Relaxed structures: K2HfH6

In K2HfH6, a fraction x of the H atoms was replaced by F. Every composition used one cell of 9 atoms with 6 of these sites, and the atoms and the lattice relaxed.

K2HfH6 (P-62m), relaxed in r2SCAN (VASP):
{"group": "P-62m", "cell": {"a": 6.311, "c": 3.251}, "sites": [["H", "3f", 0, 0.197, 0], ["H", "3g", 0, 0.6917, 0.5], ["Hf", "1b", 0, 0, 0.5], ["K", "2c", "1/3", "2/3", 0]]}

K2HfH6 (P-62m), relaxed in PBEsol (GPAW):
{"group": "P-62m", "cell": {"a": 6.265, "c": 3.242}, "sites": [["H", "3f", 0, 0.1981, 0], ["H", "3g", 0, 0.6887, 0.5], ["Hf", "1b", 0, 0, 0.5], ["K", "2c", "1/3", "2/3", 0]]}

K2HfH6 (P-62m), relaxed in optB86b-vdW (VASP):
{"group": "P-62m", "cell": {"a": 6.289, "c": 3.257}, "sites": [["H", "3f", 0, 0.1991, 0], ["H", "3g", 0, 0.6884, 0.5], ["Hf", "1b", 0, 0, 0.5], ["K", "2c", "1/3", "2/3", 0]]}

K2HfH6 (P-62m), relaxed in LDA (SIESTA):
{"group": "P-62m", "cell": {"a": 6.162, "c": 3.204}, "sites": [["H", "3f", 0, 0.1999, 0], ["H", "3g", 0, 0.6859, 0.5], ["Hf", "1b", 0, 0, 0.5], ["K", "2c", "1/3", "2/3", 0]]}

K2HfH4F2 (Amm2), relaxed in PBEsol (GPAW) (doubtful: two programs disagree under PBEsol):
{"group": "Amm2", "cell": {"a": 3.273, "b": 11.024, "c": 6.213}, "sites": [["F", "4e", 0.5, 0.1703, 0.8396], ["H", "2a", 0, 0, 0.7922], ["H", "2b", 0.5, 0, 0.3043], ["H", "4d", 0, 0.0912, 0.1095], ["Hf", "2b", 0.5, 0, 0.9946], ["K", "4d", 0, 0.1702, 0.5053]]}

K2HfH2F4 (Amm2), relaxed in PBEsol (GPAW):
{"group": "Amm2", "cell": {"a": 3.307, "b": 11.04, "c": 6.347}, "sites": [["F", "2a", 0, 0, 0.2301], ["F", "2b", 0.5, 0, 0.6703], ["F", "4e", 0.5, 0.1697, 0.1489], ["H", "4d", 0, 0.0946, 0.8983], ["Hf", "2b", 0.5, 0, 0.9992], ["K", "4d", 0, 0.1685, 0.503]]}

K2HfH2F4 (Amm2), relaxed in optB86b-vdW (VASP):
{"group": "Amm2", "cell": {"a": 3.313, "b": 11.093, "c": 6.341}, "sites": [["F", "2a", 0, 0, 0.2299], ["F", "2b", 0.5, 0, 0.6696], ["F", "4e", 0.5, 0.1688, 0.1503], ["H", "4d", 0, 0.0952, 0.898], ["Hf", "2b", 0.5, 0, 0.9989], ["K", "4d", 0, 0.1687, 0.5026]]}

K2HfH2F4 (Amm2), relaxed in LDA (SIESTA):
{"group": "Amm2", "cell": {"a": 3.256, "b": 10.807, "c": 6.178}, "sites": [["F", "2a", 0, 0, 0.2313], ["F", "2b", 0.5, 0, 0.6655], ["F", "4e", 0.5, 0.1706, 0.1532], ["H", "4d", 0, 0.0962, 0.896], ["Hf", "2b", 0.5, 0, 0.9994], ["K", "4d", 0, 0.1688, 0.5028]]}

K2HfHF5 (Amm2), relaxed in PBEsol (GPAW):
{"group": "Amm2", "cell": {"a": 3.352, "b": 11.072, "c": 6.419}, "sites": [["F", "2b", 0.5, 0, 0.3279], ["F", "4d", 0, 0.1136, 0.1093], ["F", "4e", 0.5, 0.156, 0.8202], ["H", "2a", 0, 0, 0.8113], ["Hf", "2b", 0.5, 0, 0.9991], ["K", "4d", 0, 0.1627, 0.5013]]}

K2HfF6 (P-62m), unstable to distortion according to a learned potential, relaxed in r2SCAN (VASP):
{"group": "P-62m", "cell": {"a": 6.407, "c": 3.428}, "sites": [["F", "3f", 0, 0.2172, 0], ["F", "3g", 0, 0.678, 0.5], ["Hf", "1b", 0, 0, 0.5], ["K", "2c", "1/3", "2/3", 0]]}

K2HfF6 (P-62m), unstable to distortion according to a learned potential, relaxed in PBEsol (GPAW):
{"group": "P-62m", "cell": {"a": 6.408, "c": 3.439}, "sites": [["F", "3f", 0, 0.2183, 0], ["F", "3g", 0, 0.6763, 0.5], ["Hf", "1b", 0, 0, 0.5], ["K", "2c", "1/3", "2/3", 0]]}

K2HfF6 (P-62m), unstable to distortion according to a learned potential, relaxed in optB86b-vdW (VASP):
{"group": "P-62m", "cell": {"a": 6.416, "c": 3.439}, "sites": [["F", "3f", 0, 0.2182, 0], ["F", "3g", 0, 0.6761, 0.5], ["Hf", "1b", 0, 0, 0.5], ["K", "2c", "1/3", "2/3", 0]]}

K2HfF6 (P-62m), unstable to distortion according to a learned potential, relaxed in LDA (SIESTA):
{"group": "P-62m", "cell": {"a": 6.259, "c": 3.373}, "sites": [["F", "3f", 0, 0.2199, 0], ["F", "3g", 0, 0.6723, 0.5], ["Hf", "1b", 0, 0, 0.5], ["K", "2c", "1/3", "2/3", 0]]}
